Relaxed crystal structures

K2Mo3S13 (Cm), relaxed in r2SCAN:
{"group": "Cm", "cell": {"a": 11.363, "b": 16.517, "c": 5.759, "beta": 119.23}, "sites": [["K", "4b", 0.527, 0.1614, 0.125], ["Mo", "2a", 0.1717, 0, 0.1785], ["Mo", "4b", 0.9342, 0.0823, 0.9565], ["S", "2a", 0.0161, 0, 0.3401], ["S", "2a", 0.7263, 0, 0.7884], ["S", "4b", 0.1606, 0.1504, 0.1959], ["S", "2a", 0.8169, 0, 0.5592], ["S", "4b", 0.1078, 0.1016, 0.8339], ["S", "2a", 0.3762, 0, 0.6121], ["S", "2a", 0.4103, 0, 0.2905], ["S", "4b", 0.8348, 0.1827, 0.1167], ["S", "4b", 0.8063, 0.2079, 0.7402]]}

DyMo2Al4 (I4/mmm), relaxed in r2SCAN:
{"group": "I4/mmm", "cell": {"a": 6.712, "c": 5.33}, "sites": [["Dy", "2a", 0, 0, 0], ["Mo", "4d", 0, 0.5, 0.25], ["Al", "8h", 0.3064, 0.3064, 0]]}

Dy4MoAl7 (F-43m), relaxed in r2SCAN:
{"group": "F-43m", "cell": {"a": 15.666}, "sites": [["Mo", "16e", 0.0591, 0.0591, 0.0591], ["Al", "16e", 0.5624, 0.5624, 0.5624], ["Al", "48h", 0.1849, 0.1849, 0.0613], ["Al", "48h", 0.1873, 0.1873, 0.5622], ["Dy", "4c", 0.25, 0.25, 0.25], ["Dy", "4d", 0.75, 0.75, 0.75], ["Dy", "24f", 0.2506, 0, 0], ["Dy", "16e", 0.3744, 0.3744, 0.3744], ["Dy", "16e", 0.8738, 0.8738, 0.8738]]}

Al17Mo4S32 (R3m), relaxed in r2SCAN:
{"group": "R3m", "cell": {"a": 13.984, "c": 17.13}, "sites": [["Mo", "3a", 0, 0, 0.098], ["Mo", "9b", -0.0688, 0.0688, -0.031], ["S", "3a", 0, 0, -0.126], ["S", "9b", 0.0898, -0.0898, 0.0436], ["S", "9b", -0.0764, 0.0764, 0.2072], ["S", "9b", -0.1649, 0.1649, 0.0328], ["S", "18c", 0.2501, 0.2399, -0.1215], ["S", "9b", 0.1678, -0.1678, 0.2128], ["S", "9b", -0.0875, 0.0875, -0.2938], ["S", "18c", 0.3396, -0.0791, 0.0411], ["S", "3a", 0, 0, 0.3645], ["S", "9b", -0.2449, 0.2449, -0.1202], ["Al", "9b", 0.0905, -0.0905, 0.2944], ["Al", "9b", -0.1711, 0.1711, -0.2143], ["Al", "18c", 0.4142, 0.0709, -0.0421], ["Al", "9b", -0.1651, 0.1651, 0.1666], ["Al", "3a", 0, 0, 0.4967], ["Al", "3a", 0, 0, -0.2605]]}

Sc5MoS9 (R3), relaxed in r2SCAN:
{"group": "R3", "cell": {"a": 12.666, "c": 26.742}, "sites": [["Mo", "3a", 0, 0, 0.0642], ["Mo", "9b", 0.1285, -0.0003, -0.0222], ["S", "3a", 0, 0, -0.0853], ["S", "9b", -0.1682, 0.0005, 0.0275], ["S", "9b", 0.1603, 0.0009, 0.1367], ["S", "9b", 0.3213, -0.0039, 0.0259], ["S", "9b", -0.1567, 0.1673, -0.0823], ["S", "9b", -0.3281, -0.162, -0.0839], ["S", "9b", 0.4899, -0.0029, -0.0851], ["S", "3a", 0, 0, 0.2486], ["S", "3a", 0, 0, -0.4152], ["S", "9b", 0.1668, -0.3462, 0.0266], ["S", "9b", 0.5107, 0.345, 0.0263], ["S", "9b", 0.3302, 0.3408, 0.1379], ["S", "9b", 0.4983, 0.1623, 0.1351], ["S", "9b", 0.3384, -0.1669, 0.142], ["Sc", "9b", 0.4819, 0.1637, -0.024], ["Sc", "9b", 0.3159, -0.168, -0.0265], ["Sc", "9b", 0.504, 0.0054, 0.0842], ["Sc", "9b", 0.1741, 0.1722, 0.1873], ["Sc", "9b", 0.3426, 0.0182, 0.1914], ["Sc", "9b", -0.184, -0.0059, -0.4697], ["Sc", "3a", 0, 0, -0.245], ["Sc", "3a", 0, 0, 0.4153]]}

Sc2S3 (R3), no spin, relaxed in r2SCAN:
{"group": "R3", "cell": {"a": 12.879, "c": 27.078}, "sites": [["Sc", "3a", 0, 0, 0.0642], ["Sc", "9b", 0.1557, -0.0009, -0.041], ["S", "3a", 0, 0, -0.0948], ["S", "9b", -0.1591, 0.0007, 0.0118], ["S", "9b", 0.1611, 0.0001, 0.1281], ["S", "9b", 0.3394, -0.0026, 0.0117], ["S", "9b", -0.1611, 0.1798, -0.0975], ["S", "9b", -0.3395, -0.1757, -0.0984], ["S", "9b", 0.4958, -0.0003, -0.0995], ["S", "3a", 0, 0, 0.2359], ["S", "3a", 0, 0, -0.4297], ["S", "9b", 0.1714, -0.3387, 0.0129], ["S", "9b", 0.5101, 0.338, 0.0141], ["S", "9b", 0.3274, 0.3398, 0.1256], ["S", "9b", 0.4998, 0.1556, 0.1215], ["S", "9b", 0.341, -0.1675, 0.1265], ["Sc", "9b", 0.4932, 0.1654, -0.0379], ["Sc", "9b", 0.3272, -0.1669, -0.0403], ["Sc", "9b", 0.5129, 0.0064, 0.0696], ["Sc", "9b", 0.1769, 0.1738, 0.176], ["Sc", "9b", 0.3399, 0.0118, 0.1762], ["Sc", "9b", -0.179, -0.003, -0.4854], ["Sc", "3a", 0, 0, -0.2558], ["Sc", "3a", 0, 0, 0.4007]]}

Al17Mo4S32 (P-42m), relaxed in r2SCAN:
{"group": "P-42m", "cell": {"a": 10.191, "c": 10.301}, "sites": [["Mo", "4n", 0.1014, 0.1014, 0.0948], ["S", "4n", 0.1254, 0.1254, -0.1286], ["S", "4n", 0.1207, 0.1207, 0.3623], ["S", "8o", 0.3635, 0.1178, 0.1249], ["S", "4n", 0.3694, 0.3694, -0.1172], ["S", "8o", 0.3714, 0.1244, -0.3728], ["S", "4n", 0.3775, 0.3775, 0.3735], ["Al", "1c", 0, 0, 0.5], ["Al", "2e", 0.5, 0, 0], ["Al", "2f", 0.5, 0, 0.5], ["Al", "4n", 0.2453, 0.2453, 0.4888], ["Al", "8o", 0.4989, 0.2519, 0.2361]]}

In17Mo4S32 (R3m), relaxed in r2SCAN:
{"group": "R3m", "cell": {"a": 14.97, "c": 18.363}, "sites": [["Mo", "3a", 0, 0, 0.092], ["Mo", "9b", -0.0639, 0.0639, -0.0363], ["S", "3a", 0, 0, -0.1256], ["S", "9b", 0.082, -0.082, 0.0373], ["S", "9b", -0.0723, 0.0723, 0.1946], ["S", "9b", -0.156, 0.156, 0.0251], ["S", "18c", 0.2377, 0.2277, -0.1223], ["S", "9b", 0.1673, -0.1673, 0.2055], ["S", "9b", -0.089, 0.089, -0.299], ["S", "18c", 0.3336, -0.0844, 0.0385], ["S", "3a", 0, 0, 0.3598], ["S", "9b", -0.2443, 0.2443, -0.1207], ["In", "9b", 0.0883, -0.0883, 0.2876], ["In", "9b", -0.1711, 0.1711, -0.2165], ["In", "18c", 0.4069, 0.0674, -0.0468], ["In", "9b", -0.1647, 0.1647, 0.1607], ["In", "3a", 0, 0, 0.4937], ["In", "3a", 0, 0, -0.2643]]}

Dy3Mg2MoS8 (P-43m), relaxed in r2SCAN:
{"group": "P-43m", "cell": {"a": 10.875}, "sites": [["Mo", "4e", 0.094, 0.094, 0.094], ["S", "4e", 0.8806, 0.8806, 0.8806], ["S", "12i", 0.1169, 0.1169, 0.3428], ["S", "12i", 0.3817, 0.3817, 0.8749], ["S", "4e", 0.368, 0.368, 0.368], ["Dy", "12i", 0.3657, 0.3657, 0.119], ["Mg", "3d", 0.5, 0, 0], ["Mg", "1b", 0.5, 0.5, 0.5], ["Mg", "4e", 0.7452, 0.7452, 0.7452]]}

Dy3In14Mo4S32 (R3m), relaxed in r2SCAN:
{"group": "R3m", "cell": {"a": 15.034, "c": 18.552}, "sites": [["Mo", "3a", 0, 0, 0.09], ["Mo", "9b", -0.0634, 0.0634, -0.0372], ["S", "3a", 0, 0, -0.1261], ["S", "9b", 0.0816, -0.0816, 0.0358], ["S", "9b", -0.0718, 0.0718, 0.1912], ["S", "9b", -0.1561, 0.1561, 0.024], ["S", "18c", 0.2359, 0.228, -0.1227], ["S", "9b", 0.1681, -0.1681, 0.2052], ["S", "9b", -0.088, 0.088, -0.3014], ["S", "18c", 0.3284, -0.0889, 0.0313], ["S", "3a", 0, 0, 0.3577], ["S", "9b", -0.2464, 0.2464, -0.1192], ["In", "9b", 0.0879, -0.0879, 0.2838], ["Dy", "9b", -0.1727, 0.1727, -0.2194], ["In", "18c", 0.4056, 0.0668, -0.048], ["In", "9b", -0.1643, 0.1643, 0.1603], ["In", "3a", 0, 0, 0.4918], ["In", "3a", 0, 0, -0.2646]]}

DyIn3S6 (I41/amd), no spin, relaxed in r2SCAN:
{"group": "I4_1/amd", "origin": 2, "cell": {"a": 7.724, "c": 33.088}, "sites": [["In", "8e", 0, 0.25, 0.2033], ["Dy", "8c", 0, 0, 0], ["In", "16h", 0, 0.9795, 0.3341], ["S", "16h", 0, 1, 0.2507], ["S", "16h", 0, 0.0157, 0.0817], ["S", "16h", 0, 0.0256, 0.4138]]}

In17Mo4S32 (Cmm2), relaxed in r2SCAN:
{"group": "Cmm2", "cell": {"a": 14.996, "b": 14.941, "c": 10.473}, "sites": [["Mo", "4d", 0.0973, 0, 0.094], ["Mo", "4e", 0, 0.0968, -0.0911], ["S", "4d", 0.122, 0, -0.1267], ["S", "4e", 0, 0.1218, 0.13], ["S", "4d", 0.127, 0, 0.346], ["S", "4e", 0, 0.1242, -0.3435], ["S", "8f", 0.2374, 0.1086, 0.1238], ["S", "8f", 0.1088, 0.2345, -0.1245], ["S", "4d", 0.3776, 0, -0.1228], ["S", "4e", 0, 0.3775, 0.1327], ["S", "8f", 0.1258, 0.2486, 0.3818], ["S", "8f", 0.2565, 0.1284, -0.3664], ["S", "4d", 0.3616, 0, 0.383], ["S", "4e", 0, 0.3772, -0.3616], ["In", "4d", 0.3809, 0, 0.1333], ["In", "4e", 0, 0.3756, -0.1077], ["In", "8f", 0.2484, 0.1319, 0.377], ["In", "8f", 0.1255, 0.245, -0.3779], ["In", "2a", 0, 0, 0.494], ["In", "4c", 0.25, 0.25, -0.0007], ["In", "4d", 0.3698, 0, -0.3676]]}

Al17Mo4S32 (Cmm2), relaxed in r2SCAN:
{"group": "Cmm2", "cell": {"a": 14.042, "b": 13.903, "c": 9.781}, "sites": [["Mo", "4d", 0.1023, 0, 0.1], ["Mo", "4e", 0, 0.1018, -0.0954], ["S", "4d", 0.1308, 0, -0.1349], ["S", "4e", 0, 0.1313, 0.1399], ["S", "4d", 0.1315, 0, 0.3652], ["S", "4e", 0, 0.1303, -0.3592], ["S", "8f", 0.248, 0.1147, 0.1295], ["S", "8f", 0.1149, 0.2459, -0.131], ["S", "4d", 0.3798, 0, -0.1283], ["S", "4e", 0, 0.3804, 0.1227], ["S", "8f", 0.1294, 0.2486, 0.3839], ["S", "8f", 0.2578, 0.1283, -0.3729], ["S", "4d", 0.3605, 0, 0.3801], ["S", "4e", 0, 0.3781, -0.3629], ["Al", "4d", 0.3844, 0, 0.13], ["Al", "4e", 0, 0.3806, -0.1135], ["Al", "8f", 0.2502, 0.1335, 0.3801], ["Al", "8f", 0.1292, 0.2449, -0.3819], ["Al", "2a", 0, 0, 0.4954], ["Al", "4c", 0.25, 0.25, -0.0008], ["Al", "4d", 0.371, 0, -0.3724]]}

Al17Mo4S32 (P-4m2), relaxed in r2SCAN:
{"group": "P-4m2", "cell": {"a": 7.008, "c": 19.805}, "sites": [["Mo", "4j", 0.2044, 0, 0.0478], ["S", "4j", 0.2603, 0, -0.0685], ["S", "4j", 0.2312, 0, 0.4424], ["S", "4k", 0.2636, 0.5, 0.1923], ["S", "4k", 0.2561, 0.5, -0.309], ["S", "4k", 0.2281, 0.5, -0.0622], ["S", "4j", 0.2682, 0, 0.1773], ["S", "4j", 0.2571, 0, -0.3111], ["S", "4k", 0.2383, 0.5, 0.4284], ["Al", "4j", 0.27, 0, 0.5657], ["Al", "4k", 0.2504, 0.5, 0.3105], ["Al", "4k", 0.2672, 0.5, -0.1856], ["Al", "1b", 0.5, 0.5, 0], ["Al", "2e", 0, 0, 0.2415], ["Al", "2g", 0, 0.5, -0.3789]]}

Al2S3 (I41/amd), no spin, relaxed in r2SCAN:
{"group": "I4_1/amd", "origin": 2, "cell": {"a": 7.043, "c": 29.95}, "sites": [["Al", "8e", 0, 0.25, 0.2047], ["Al", "8c", 0, 0, 0], ["Al", "16h", 0, 0.9797, 0.3317], ["S", "16h", 0, 0.9929, 0.2504], ["S", "16h", 0, 0.0131, 0.0779], ["S", "16h", 0, 0.0191, 0.413]]}
